Relaxed structures from a DFT study of the reaction H* + H* → H2(g) (recombinative desorption) at neighbouring atoms of two dimers in one row (Ge-H and Ge-H) on otherwise clean Ge0.875Sn0.125(001)-2×1, strained to the lattice of Ge (−1.9%)

They can include metastable forms and reference structures, such as a clean host or a free molecule. Learned potentials proposed many of the starting structures, and made any amorphous part.

A slab (Ge98H34Sn14), relaxed in r2SCAN+rVV10 with the first 64 atoms held:
146
Lattice="16.001 0 0 0 16.001 0 0 0 25" pbc="T T F"
H 14.001 0.708 6
H 14.001 3.292 6
H 14.001 4.708 6
H 14.001 7.292 6
H 2 0.843 6.119
H 6 0.843 6.119
H 10.001 0.843 6.119
H 2 3.157 6.119
H 6 3.157 6.119
H 10.001 3.157 6.119
H 2 4.844 6.119
H 6 4.844 6.119
H 10.001 4.844 6.119
H 2 7.157 6.119
H 6 7.157 6.119
H 10.001 7.157 6.119
H 2 8.844 6.119
H 6 8.844 6.119
H 10.001 8.844 6.119
H 14.001 8.844 6.119
H 2 11.157 6.119
H 6 11.157 6.119
H 10.001 11.157 6.119
H 14.001 11.157 6.119
H 2 12.844 6.119
H 6 12.844 6.119
H 10.001 12.844 6.119
H 14.001 12.844 6.119
H 2 15.158 6.119
H 6 15.158 6.119
H 10.001 15.158 6.119
H 14.001 15.158 6.119
Ge 2 2 7.136
Ge 6 2 7.136
Ge 10.001 2 7.136
Sn 14.001 2 7.136
Ge 2 6 7.136
Ge 6 6 7.136
Ge 10.001 6 7.136
Sn 14.001 6 7.136
Ge 2 10.001 7.136
Ge 6 10.001 7.136
Ge 10.001 10.001 7.136
Ge 14.001 10.001 7.136
Ge 2 14.001 7.136
Ge 6 14.001 7.136
Ge 10.001 14.001 7.136
Ge 14.001 14.001 7.136
Ge 0 2 8.596
Sn 4 2 8.596
Ge 8.001 2 8.596
Ge 12.001 2 8.596
Sn 0 6 8.596
Ge 4 6 8.596
Ge 8.001 6 8.596
Ge 12.001 6 8.596
Ge 0 10.001 8.596
Ge 4 10.001 8.596
Ge 8.001 10.001 8.596
Ge 12.001 10.001 8.596
Ge 0 14.001 8.596
Ge 4 14.001 8.596
Ge 8.001 14.001 8.596
Ge 12.001 14.001 8.596
Ge 7.977 0.006 10.037
Ge 12.005 0.005 10.023
Ge 7.903 4.006 9.996
Ge 12.114 3.994 9.999
Ge 3.992 7.996 10.001
Ge 11.959 8.005 9.984
Ge 0 12.004 10.008
Ge 4.05 12.009 9.996
Ge 8.002 12.003 9.995
Ge 12.05 11.997 10.033
Ge 15.911 15.998 10.018
Ge 0.021 3.894 10.106
Ge 4.022 4.094 10.109
Ge 0.045 8.107 10.086
Sn 7.953 7.993 10.21
Sn 4.009 15.898 10.298
Ge 2.032 8.016 11.423
Ge 2.03 11.988 11.371
Ge 10.017 11.981 11.377
Ge 9.999 15.958 11.382
Ge 14.04 3.862 11.52
Ge 2.013 3.991 11.457
Sn 10.026 4.008 11.505
Ge 6.036 12.098 11.477
Ge 14.047 12.061 11.518
Ge 13.954 15.997 11.528
Ge 5.994 4.01 11.566
Ge 5.81 7.942 11.648
Ge 10.136 8.042 11.576
Sn 13.96 8.122 11.614
Ge 1.776 15.953 11.561
Ge 6.15 15.977 11.726
Ge 9.971 13.966 12.746
Ge 1.95 6.01 12.82
Ge 2.019 10.01 12.815
Ge 10.024 1.842 12.931
Ge 1.954 2.006 12.87
Ge 10.097 10.062 12.895
Ge 1.949 13.909 12.889
Ge 13.99 1.945 13.048
Ge 10.057 6.115 13.048
Ge 13.976 14.028 12.98
Ge 5.951 2.034 13.053
Ge 5.852 5.956 13.074
Ge 14.025 10.218 13.145
Ge 6.098 13.961 13.127
Sn 14.018 5.865 13.193
Sn 5.985 10.074 13.15
Ge 11.889 13.908 14.287
Ge 3.9 2.21 14.393
Ge 3.817 5.885 14.427
Ge 0.123 9.955 14.393
Ge 3.944 13.774 14.392
Ge 8.2 13.993 14.432
Ge 0.038 1.915 14.458
Ge 11.968 2.068 14.489
Ge 8.24 10.135 14.485
Ge 11.987 10.438 14.477
Ge 15.972 14.15 14.459
Ge 0.194 6.138 14.556
Ge 3.798 10.196 14.564
Sn 8 1.73 14.672
Ge 11.897 5.728 14.671
Sn 7.952 6.078 14.669
Ge 11.017 15.971 15.225
Ge 1.047 3.983 15.303
Ge 2.958 8.033 15.252
Ge 0.948 12.092 15.265
Sn 2.957 15.988 15.374
Ge 9.132 3.896 15.524
Sn 11.353 8.117 15.568
Ge 8.956 12.085 15.734
Ge 8.706 8.236 15.907
Ge 0.336 0.025 16.101
Ge 3.437 4.02 16.057
Ge 0.597 8.094 16.075
Ge 3.316 12.064 16.139
Ge 11.485 12.231 16.128
Ge 11.504 3.845 16.213
Ge 8.704 15.686 16.231
H 8.202 12.078 17.082
H 8.227 8.399 17.356

A slab (Ge98H34Sn14), relaxed in r2SCAN+rVV10 with the first 64 atoms held:
146
Lattice="16.001 0 0 0 16.001 0 0 0 25" pbc="T T F"
H 14.001 0.708 6
H 14.001 3.292 6
H 14.001 4.708 6
H 14.001 7.292 6
H 2 0.843 6.119
H 6 0.843 6.119
H 10.001 0.843 6.119
H 2 3.157 6.119
H 6 3.157 6.119
H 10.001 3.157 6.119
H 2 4.844 6.119
H 6 4.844 6.119
H 10.001 4.844 6.119
H 2 7.157 6.119
H 6 7.157 6.119
H 10.001 7.157 6.119
H 2 8.844 6.119
H 6 8.844 6.119
H 10.001 8.844 6.119
H 14.001 8.844 6.119
H 2 11.157 6.119
H 6 11.157 6.119
H 10.001 11.157 6.119
H 14.001 11.157 6.119
H 2 12.844 6.119
H 6 12.844 6.119
H 10.001 12.844 6.119
H 14.001 12.844 6.119
H 2 15.158 6.119
H 6 15.158 6.119
H 10.001 15.158 6.119
H 14.001 15.158 6.119
Ge 2 2 7.136
Ge 6 2 7.136
Ge 10.001 2 7.136
Sn 14.001 2 7.136
Ge 2 6 7.136
Ge 6 6 7.136
Ge 10.001 6 7.136
Sn 14.001 6 7.136
Ge 2 10.001 7.136
Ge 6 10.001 7.136
Ge 10.001 10.001 7.136
Ge 14.001 10.001 7.136
Ge 2 14.001 7.136
Ge 6 14.001 7.136
Ge 10.001 14.001 7.136
Ge 14.001 14.001 7.136
Ge 0 2 8.596
Sn 4 2 8.596
Ge 8.001 2 8.596
Ge 12.001 2 8.596
Sn 0 6 8.596
Ge 4 6 8.596
Ge 8.001 6 8.596
Ge 12.001 6 8.596
Ge 0 10.001 8.596
Ge 4 10.001 8.596
Ge 8.001 10.001 8.596
Ge 12.001 10.001 8.596
Ge 0 14.001 8.596
Ge 4 14.001 8.596
Ge 8.001 14.001 8.596
Ge 12.001 14.001 8.596
Ge 8.016 0.002 10.023
Ge 12.046 0.002 10.03
Ge 7.851 4.003 10
Ge 12.035 3.984 10.008
Ge 4.047 8 10.02
Ge 12.006 8.009 9.997
Ge 4.016 12.007 9.997
Ge 7.976 12.002 9.982
Ge 12.041 11.992 10.012
Ge 15.987 12.002 10.005
Ge 15.941 15.996 10.009
Ge 15.961 3.897 10.123
Ge 3.963 4.101 10.116
Ge 0.099 8.115 10.098
Sn 8.015 7.991 10.21
Sn 4.079 15.905 10.282
Ge 10 11.927 11.321
Ge 2.092 8.049 11.447
Ge 1.995 12.026 11.389
Ge 10.033 15.918 11.37
Ge 1.841 -0.001 11.502
Ge 13.954 3.871 11.53
Ge 1.948 4.017 11.477
Sn 9.939 3.975 11.534
Ge 14.025 12.044 11.498
Ge 6.005 12.083 11.467
Ge 14.002 15.991 11.544
Ge 5.933 4.049 11.575
Ge 10.193 8.023 11.592
Sn 14.021 8.114 11.636
Ge 6.218 0 11.723
Ge 5.885 7.938 11.659
Ge 10.04 13.897 12.684
Ge 1.943 14.003 12.847
Ge 10.011 1.767 12.946
Ge 1.929 2.001 12.857
Ge 1.961 6.036 12.855
Ge 2.05 10.059 12.852
Ge 10.139 10.071 12.879
Ge 5.913 2.054 13.037
Ge 10.061 6.086 13.039
Ge 14 13.992 13
Ge 13.97 1.943 13.065
Ge 5.918 5.977 13.137
Ge 6.058 13.963 13.076
Sn 13.966 5.861 13.238
Sn 6.05 10.076 13.17
Ge 14.019 10.226 13.183
Ge 8.204 13.927 14.305
Ge 11.896 13.871 14.259
Ge 3.867 1.888 14.389
Ge 0.028 2.13 14.446
Ge 0.134 10.19 14.438
Ge 0.021 13.852 14.43
Ge 3.918 14.066 14.37
Ge 11.934 1.753 14.475
Ge 3.853 6.139 14.451
Ge 8.322 10.125 14.501
Ge 11.959 10.493 14.45
Ge 0.18 5.845 14.587
Ge 3.862 9.883 14.586
Sn 7.956 2.199 14.706
Sn 8.059 6.085 14.716
Ge 11.86 6.118 14.727
Ge 2.992 3.998 15.219
Ge 10.934 3.916 15.342
Ge 0.99 8.032 15.278
Ge 2.946 12.008 15.262
Ge 0.858 15.981 15.261
Ge 9.138 15.959 15.308
Ge 9.006 12.12 15.769
Ge 8.831 8.258 15.997
Ge 0.666 3.936 16.128
Ge 3.346 7.976 16.11
Ge 0.574 12.032 16.104
Ge 11.523 15.765 16.069
Ge 11.5 12.236 16.227
Sn 3.422 15.968 16.264
Ge 8.722 4.073 16.412
Sn 11.518 8.314 16.391
H 8.174 12.161 17.069
H 8.007 8.484 17.282

A slab (Ge98H32Sn14), relaxed in r2SCAN+rVV10 with the first 64 atoms held:
144
Lattice="16.001 0 0 0 16.001 0 0 0 25" pbc="T T F"
H 14.001 0.708 6
H 14.001 3.292 6
H 14.001 4.708 6
H 14.001 7.292 6
H 2 0.843 6.119
H 6 0.843 6.119
H 10.001 0.843 6.119
H 2 3.157 6.119
H 6 3.157 6.119
H 10.001 3.157 6.119
H 2 4.844 6.119
H 6 4.844 6.119
H 10.001 4.844 6.119
H 2 7.157 6.119
H 6 7.157 6.119
H 10.001 7.157 6.119
H 2 8.844 6.119
H 6 8.844 6.119
H 10.001 8.844 6.119
H 14.001 8.844 6.119
H 2 11.157 6.119
H 6 11.157 6.119
H 10.001 11.157 6.119
H 14.001 11.157 6.119
H 2 12.844 6.119
H 6 12.844 6.119
H 10.001 12.844 6.119
H 14.001 12.844 6.119
H 2 15.158 6.119
H 6 15.158 6.119
H 10.001 15.158 6.119
H 14.001 15.158 6.119
Ge 2 2 7.136
Ge 6 2 7.136
Ge 10.001 2 7.136
Sn 14.001 2 7.136
Ge 2 6 7.136
Ge 6 6 7.136
Ge 10.001 6 7.136
Sn 14.001 6 7.136
Ge 2 10.001 7.136
Ge 6 10.001 7.136
Ge 10.001 10.001 7.136
Ge 14.001 10.001 7.136
Ge 2 14.001 7.136
Ge 6 14.001 7.136
Ge 10.001 14.001 7.136
Ge 14.001 14.001 7.136
Ge 0 2 8.596
Sn 4 2 8.596
Ge 8.001 2 8.596
Ge 12.001 2 8.596
Sn 0 6 8.596
Ge 4 6 8.596
Ge 8.001 6 8.596
Ge 12.001 6 8.596
Ge 0 10.001 8.596
Ge 4 10.001 8.596
Ge 8.001 10.001 8.596
Ge 12.001 10.001 8.596
Ge 0 14.001 8.596
Ge 4 14.001 8.596
Ge 8.001 14.001 8.596
Ge 12.001 14.001 8.596
Ge 8.014 0.005 10.024
Ge 12.049 0.003 10.031
Ge 15.944 0 10.002
Ge 7.844 4.007 9.996
Ge 12.032 3.993 10.007
Ge 4.045 7.996 10.013
Ge 12.017 8.004 9.997
Ge 4.016 12.008 9.996
Ge 7.985 12.003 10.005
Ge 12.043 11.995 10.011
Ge 15.974 12.002 10.016
Ge 15.954 3.897 10.119
Ge 3.95 4.097 10.11
Ge 0.111 8.108 10.081
Sn 8.009 7.99 10.206
Sn 4.088 15.904 10.284
Ge 2.093 8.042 11.443
Ge 1.993 12.022 11.385
Ge 10.024 11.975 11.358
Ge 10.031 15.967 11.37
Ge 13.952 3.859 11.527
Ge 1.938 4.005 11.476
Sn 9.927 4.026 11.529
Ge 14.006 12.044 11.52
Ge 5.998 12.085 11.475
Ge 1.845 15.996 11.492
Ge 14.013 15.996 11.536
Ge 5.917 4.015 11.558
Ge 5.878 7.928 11.648
Ge 10.187 8.038 11.579
Sn 14.049 8.092 11.617
Ge 6.223 15.987 11.733
Ge 10.016 13.962 12.728
Ge 1.962 6.028 12.85
Ge 2.049 10.052 12.844
Ge 1.941 14 12.84
Ge 9.994 1.831 12.931
Ge 1.922 1.989 12.861
Ge 10.142 10.076 12.883
Ge 5.919 2.04 13.041
Ge 14.007 14.01 12.975
Ge 13.958 1.941 13.056
Ge 5.878 5.949 13.092
Ge 10.087 6.136 13.083
Ge 14.043 10.191 13.139
Ge 6.069 13.956 13.1
Sn 13.99 5.85 13.22
Sn 6.019 10.058 13.15
Ge 11.933 14.15 14.3
Ge 3.868 1.878 14.383
Ge 0.014 2.125 14.444
Ge 0.136 10.169 14.428
Ge 8.183 13.798 14.386
Ge 0.017 13.852 14.413
Ge 3.913 14.066 14.365
Ge 11.918 1.796 14.466
Ge 3.848 6.128 14.451
Ge 12.038 9.982 14.516
Ge 8.273 10.183 14.495
Ge 0.187 5.832 14.589
Ge 3.848 9.881 14.586
Sn 7.965 2.124 14.699
Sn 7.97 5.892 14.715
Ge 11.908 6.045 14.753
Ge 2.989 3.982 15.215
Ge 11.07 12.077 15.218
Ge 0.997 8.017 15.279
Ge 2.934 12.011 15.254
Ge 9.069 15.867 15.311
Ge 0.851 15.981 15.254
Ge 10.987 3.894 15.364
Ge 9.027 8.124 15.488
Ge 0.667 3.924 16.13
Ge 3.356 7.97 16.113
Ge 0.559 12.025 16.08
Ge 8.728 12.052 16.1
Ge 11.494 15.888 16.061
Sn 3.415 15.964 16.262
Ge 8.735 3.976 16.429
Sn 11.578 8.126 16.464

A slab (Ge98H32Sn14), relaxed in r2SCAN+rVV10 with the first 64 atoms held:
144
Lattice="16.001 0 0 0 16.001 0 0 0 25" pbc="T T F"
H 14.001 0.708 6
H 14.001 3.292 6
H 14.001 4.708 6
H 14.001 7.292 6
H 2 0.843 6.119
H 6 0.843 6.119
H 10.001 0.843 6.119
H 2 3.157 6.119
H 6 3.157 6.119
H 10.001 3.157 6.119
H 2 4.844 6.119
H 6 4.844 6.119
H 10.001 4.844 6.119
H 2 7.157 6.119
H 6 7.157 6.119
H 10.001 7.157 6.119
H 2 8.844 6.119
H 6 8.844 6.119
H 10.001 8.844 6.119
H 14.001 8.844 6.119
H 2 11.157 6.119
H 6 11.157 6.119
H 10.001 11.157 6.119
H 14.001 11.157 6.119
H 2 12.844 6.119
H 6 12.844 6.119
H 10.001 12.844 6.119
H 14.001 12.844 6.119
H 2 15.158 6.119
H 6 15.158 6.119
H 10.001 15.158 6.119
H 14.001 15.158 6.119
Ge 2 2 7.136
Ge 6 2 7.136
Ge 10.001 2 7.136
Sn 14.001 2 7.136
Ge 2 6 7.136
Ge 6 6 7.136
Ge 10.001 6 7.136
Sn 14.001 6 7.136
Ge 2 10.001 7.136
Ge 6 10.001 7.136
Ge 10.001 10.001 7.136
Ge 14.001 10.001 7.136
Ge 2 14.001 7.136
Ge 6 14.001 7.136
Ge 10.001 14.001 7.136
Ge 14.001 14.001 7.136
Ge 0 2 8.596
Sn 4 2 8.596
Ge 8.001 2 8.596
Ge 12.001 2 8.596
Sn 0 6 8.596
Ge 4 6 8.596
Ge 8.001 6 8.596
Ge 12.001 6 8.596
Ge 0 10.001 8.596
Ge 4 10.001 8.596
Ge 8.001 10.001 8.596
Ge 12.001 10.001 8.596
Ge 0 14.001 8.596
Ge 4 14.001 8.596
Ge 8.001 14.001 8.596
Ge 12.001 14.001 8.596
Ge 7.971 0.006 10.033
Ge 12.01 0.002 10.02
Ge 7.907 4.004 9.999
Ge 12.118 3.994 10.001
Ge 3.992 7.996 10.002
Ge 11.95 8.005 9.981
Ge 4.045 12.006 9.998
Ge 7.994 12.005 9.987
Ge 12.05 11.996 10.034
Ge 15.995 12.002 10.01
Ge 15.913 15.999 10.018
Ge 0.024 3.897 10.11
Ge 4.035 4.097 10.117
Ge 0.045 8.107 10.085
Sn 7.94 7.991 10.209
Sn 4.006 15.901 10.295
Ge 2.032 8.019 11.423
Ge 2.025 11.991 11.373
Ge 10.004 11.976 11.365
Ge 9.996 15.974 11.367
Ge 14.042 3.875 11.53
Ge 2.02 3.997 11.457
Sn 10.029 4.012 11.506
Ge 14.042 12.047 11.531
Ge 6.038 12.083 11.476
Ge 13.958 15.999 11.529
Ge 6.008 4.026 11.583
Ge 10.121 8.018 11.568
Sn 13.957 8.116 11.607
Ge 1.777 15.963 11.562
Ge 5.802 7.932 11.656
Ge 6.146 15.994 11.721
Ge 9.998 13.972 12.727
Ge 1.962 6.015 12.824
Ge 2.023 10.014 12.815
Ge 10.027 1.837 12.927
Ge 1.962 2.014 12.874
Ge 10.113 10.06 12.871
Ge 1.954 13.917 12.882
Ge 13.999 1.949 13.046
Ge 14.001 14.025 12.979
Ge 5.965 2.042 13.062
Ge 5.906 5.967 13.114
Ge 10.08 6.102 13.065
Ge 6.071 13.965 13.095
Sn 14.016 5.881 13.212
Sn 6.007 10.063 13.158
Ge 14.032 10.196 13.158
Ge 11.91 13.938 14.284
Ge 3.909 2.215 14.396
Ge 3.839 5.885 14.427
Ge 0.132 9.936 14.404
Ge 3.939 13.777 14.392
Ge 8.165 14.068 14.409
Ge 0.044 1.908 14.461
Ge 11.978 2.103 14.479
Ge 8.248 9.91 14.543
Ge 11.976 10.315 14.476
Ge 15.992 14.14 14.461
Ge 0.205 6.136 14.557
Ge 3.806 10.185 14.557
Sn 8.025 1.791 14.679
Ge 11.909 5.792 14.715
Sn 8.001 6.268 14.729
Ge 11.043 0.003 15.226
Ge 9.162 12.036 15.243
Ge 1.045 3.977 15.304
Ge 2.965 8.023 15.257
Ge 0.958 12.075 15.268
Sn 2.965 15.996 15.378
Ge 9.119 4.006 15.496
Sn 11.053 8.098 15.606
Ge 0.343 0.018 16.104
Ge 3.434 4.025 16.057
Ge 0.608 8.08 16.09
Ge 3.328 12.054 16.133
Ge 11.516 12.194 16.064
Ge 11.484 3.867 16.202
Ge 8.721 15.723 16.239
Ge 8.474 8.291 16.439

A slab (Ge98H36Sn14), relaxed in r2SCAN+rVV10 with the first 64 atoms held:
148
Lattice="16.001 0 0 0 16.001 0 0 0 25" pbc="T T F"
H 14.001 0.708 6
H 14.001 3.292 6
H 14.001 4.708 6
H 14.001 7.292 6
H 2 0.843 6.119
H 6 0.843 6.119
H 10.001 0.843 6.119
H 2 3.157 6.119
H 6 3.157 6.119
H 10.001 3.157 6.119
H 2 4.844 6.119
H 6 4.844 6.119
H 10.001 4.844 6.119
H 2 7.157 6.119
H 6 7.157 6.119
H 10.001 7.157 6.119
H 2 8.844 6.119
H 6 8.844 6.119
H 10.001 8.844 6.119
H 14.001 8.844 6.119
H 2 11.157 6.119
H 6 11.157 6.119
H 10.001 11.157 6.119
H 14.001 11.157 6.119
H 2 12.844 6.119
H 6 12.844 6.119
H 10.001 12.844 6.119
H 14.001 12.844 6.119
H 2 15.158 6.119
H 6 15.158 6.119
H 10.001 15.158 6.119
H 14.001 15.158 6.119
Ge 2 2 7.136
Ge 6 2 7.136
Ge 10.001 2 7.136
Sn 14.001 2 7.136
Ge 2 6 7.136
Ge 6 6 7.136
Ge 10.001 6 7.136
Sn 14.001 6 7.136
Ge 2 10.001 7.136
Ge 6 10.001 7.136
Ge 10.001 10.001 7.136
Ge 14.001 10.001 7.136
Ge 2 14.001 7.136
Ge 6 14.001 7.136
Ge 10.001 14.001 7.136
Ge 14.001 14.001 7.136
Ge 0 2 8.596
Sn 4 2 8.596
Ge 8.001 2 8.596
Ge 12.001 2 8.596
Sn 0 6 8.596
Ge 4 6 8.596
Ge 8.001 6 8.596
Ge 12.001 6 8.596
Ge 0 10.001 8.596
Ge 4 10.001 8.596
Ge 8.001 10.001 8.596
Ge 12.001 10.001 8.596
Ge 0 14.001 8.596
Ge 4 14.001 8.596
Ge 8.001 14.001 8.596
Ge 12.001 14.001 8.596
Ge 8.014 0.006 10.023
Ge 12.046 0.004 10.031
Ge 15.937 0 10.004
Ge 7.847 4.005 9.995
Ge 12.034 3.982 10.005
Ge 4.042 7.998 10.016
Ge 11.996 8.007 9.992
Ge 4.014 12.009 9.995
Ge 7.996 12.003 10.002
Ge 12.042 11.992 10.014
Ge 15.973 12.003 10.017
Ge 15.963 3.897 10.117
Ge 3.96 4.1 10.114
Ge 0.109 8.109 10.083
Sn 8.001 7.988 10.204
Sn 4.077 15.908 10.281
Ge 2.09 8.048 11.449
Ge 10.026 11.943 11.365
Ge 1.993 12.028 11.388
Ge 10.029 15.931 11.369
Ge 1.838 0.001 11.495
Ge 13.959 3.857 11.518
Ge 1.945 4.015 11.475
Sn 9.932 3.964 11.525
Ge 6.005 12.094 11.463
Ge 14.007 12.052 11.525
Ge 14.007 15.994 11.543
Ge 5.928 4.045 11.569
Ge 10.174 8.01 11.578
Sn 14.031 8.106 11.603
Ge 6.214 0.007 11.72
Ge 5.874 7.933 11.654
Ge 10.064 13.936 12.716
Ge 2.046 10.06 12.848
Ge 1.942 14.006 12.843
Ge 1.924 1.999 12.858
Ge 1.967 6.033 12.857
Ge 10.13 10.042 12.877
Ge 9.99 1.775 12.959
Ge 5.914 2.059 13.034
Ge 10.065 6.072 13.027
Ge 13.995 14.015 12.992
Ge 13.966 1.949 13.056
Ge 5.911 5.971 13.124
Sn 6.009 10.078 13.145
Ge 14.049 10.19 13.14
Ge 6.052 13.976 13.074
Sn 14.021 5.86 13.193
Ge 8.192 13.974 14.303
Ge 11.916 14.134 14.308
Ge 3.867 1.888 14.381
Ge 0.022 2.126 14.445
Ge 0.136 10.174 14.436
Ge 0.016 13.856 14.415
Ge 3.913 14.075 14.369
Ge 11.93 1.794 14.474
Ge 3.858 6.136 14.453
Ge 8.274 10.112 14.466
Ge 11.996 10.151 14.452
Ge 0.193 5.835 14.6
Ge 3.846 9.888 14.592
Sn 7.93 2.198 14.731
Ge 11.898 5.929 14.673
Sn 8.052 6.019 14.695
Ge 2.994 3.993 15.22
Ge 0.998 8.022 15.285
Ge 2.935 12.017 15.26
Ge 0.855 15.981 15.257
Ge 9.111 15.986 15.32
Ge 10.926 3.844 15.392
Ge 11.388 12.169 15.644
Ge 8.913 12.113 15.685
Ge 8.68 8.234 15.931
Sn 11.336 8.122 15.996
Ge 0.671 3.922 16.136
Ge 3.357 7.973 16.115
Ge 0.56 12.033 16.085
Ge 11.537 15.888 16.056
Sn 3.419 15.976 16.263
Ge 8.688 4.067 16.436
H 8.318 12.146 17.101
H 11.944 12.22 17.077
H 8.082 8.449 17.33
H 12.046 8.182 17.563

A slab (Ge98H34Sn14), relaxed in r2SCAN+rVV10 with the first 64 atoms held:
146
Lattice="16.001 0 0 0 16.001 0 0 0 25" pbc="T T F"
H 14.001 0.708 6
H 14.001 3.292 6
H 14.001 4.708 6
H 14.001 7.292 6
H 2 0.843 6.119
H 6 0.843 6.119
H 10.001 0.843 6.119
H 2 3.157 6.119
H 6 3.157 6.119
H 10.001 3.157 6.119
H 2 4.844 6.119
H 6 4.844 6.119
H 10.001 4.844 6.119
H 2 7.157 6.119
H 6 7.157 6.119
H 10.001 7.157 6.119
H 2 8.844 6.119
H 6 8.844 6.119
H 10.001 8.844 6.119
H 14.001 8.844 6.119
H 2 11.157 6.119
H 6 11.157 6.119
H 10.001 11.157 6.119
H 14.001 11.157 6.119
H 2 12.844 6.119
H 6 12.844 6.119
H 10.001 12.844 6.119
H 14.001 12.844 6.119
H 2 15.158 6.119
H 6 15.158 6.119
H 10.001 15.158 6.119
H 14.001 15.158 6.119
Ge 2 2 7.136
Ge 6 2 7.136
Ge 10.001 2 7.136
Sn 14.001 2 7.136
Ge 2 6 7.136
Ge 6 6 7.136
Ge 10.001 6 7.136
Sn 14.001 6 7.136
Ge 2 10.001 7.136
Ge 6 10.001 7.136
Ge 10.001 10.001 7.136
Ge 14.001 10.001 7.136
Ge 2 14.001 7.136
Ge 6 14.001 7.136
Ge 10.001 14.001 7.136
Ge 14.001 14.001 7.136
Ge 0 2 8.596
Sn 4 2 8.596
Ge 8.001 2 8.596
Ge 12.001 2 8.596
Sn 0 6 8.596
Ge 4 6 8.596
Ge 8.001 6 8.596
Ge 12.001 6 8.596
Ge 0 10.001 8.596
Ge 4 10.001 8.596
Ge 8.001 10.001 8.596
Ge 12.001 10.001 8.596
Ge 0 14.001 8.596
Ge 4 14.001 8.596
Ge 8.001 14.001 8.596
Ge 12.001 14.001 8.596
Ge 8.012 0.002 10.023
Ge 12.053 0.004 10.026
Ge 15.945 0.002 9.996
Ge 7.845 4.005 10
Ge 12.026 3.981 10.012
Ge 4.049 7.996 10.013
Ge 12.012 8.008 9.995
Ge 4.013 12.008 9.994
Ge 7.989 12.002 10.004
Ge 12.043 11.991 10.014
Ge 15.973 12.001 10.016
Ge 15.952 3.899 10.121
Ge 3.956 4.101 10.114
Ge 0.12 8.107 10.079
Sn 8.014 7.992 10.214
Sn 4.074 15.909 10.277
Ge 2.099 8.046 11.446
Ge 10.025 11.925 11.365
Ge 1.993 12.026 11.386
Ge 10.036 15.945 11.363
Ge 1.837 0.004 11.495
Ge 14.018 0.01 11.526
Ge 13.949 3.874 11.53
Ge 1.939 4.017 11.474
Sn 9.924 3.973 11.541
Ge 14.004 12.038 11.522
Ge 6 12.086 11.468
Ge 5.922 4.052 11.57
Ge 10.199 7.996 11.592
Sn 14.052 8.081 11.604
Ge 6.208 0.013 11.715
Ge 5.876 7.924 11.651
Ge 10.026 13.926 12.704
Ge 2.043 10.058 12.846
Ge 1.939 14.006 12.836
Ge 1.919 2.001 12.857
Ge 1.961 6.035 12.857
Ge 10.105 10.041 12.91
Ge 9.989 1.766 12.968
Ge 5.905 2.063 13.03
Ge 14.028 14.024 12.951
Ge 13.96 1.953 13.052
Ge 5.918 5.973 13.137
Ge 10.065 6.075 13.064
Sn 5.997 10.063 13.146
Ge 14.038 10.173 13.132
Ge 6.025 13.982 13.06
Sn 13.962 5.86 13.234
Ge 8.152 14.013 14.293
Ge 11.958 14.198 14.263
Ge 3.86 1.892 14.38
Ge 0.014 2.13 14.443
Ge 0.129 10.16 14.422
Ge 0.019 13.858 14.41
Ge 3.899 14.074 14.369
Ge 11.928 1.823 14.476
Ge 3.855 6.138 14.452
Ge 12.038 9.903 14.514
Ge 8.242 10.036 14.494
Ge 0.173 5.832 14.587
Ge 3.838 9.879 14.596
Sn 7.913 2.252 14.725
Sn 8.05 6.085 14.72
Ge 11.869 6.071 14.755
Ge 2.987 3.998 15.217
Ge 11.289 12.077 15.176
Ge 9.073 0.027 15.306
Ge 0.988 8.011 15.281
Ge 2.927 12.01 15.252
Ge 0.85 15.987 15.254
Ge 10.967 3.917 15.351
Ge 8.852 12.103 15.61
Ge 8.8 8.234 16.007
Ge 0.664 3.929 16.129
Ge 3.345 7.968 16.12
Ge 0.549 12.023 16.072
Ge 11.505 15.907 16.057
Sn 3.413 15.978 16.261
Ge 8.729 4.097 16.407
Sn 11.504 8.114 16.51
H 8.509 12.162 17.105
H 7.969 8.451 17.29
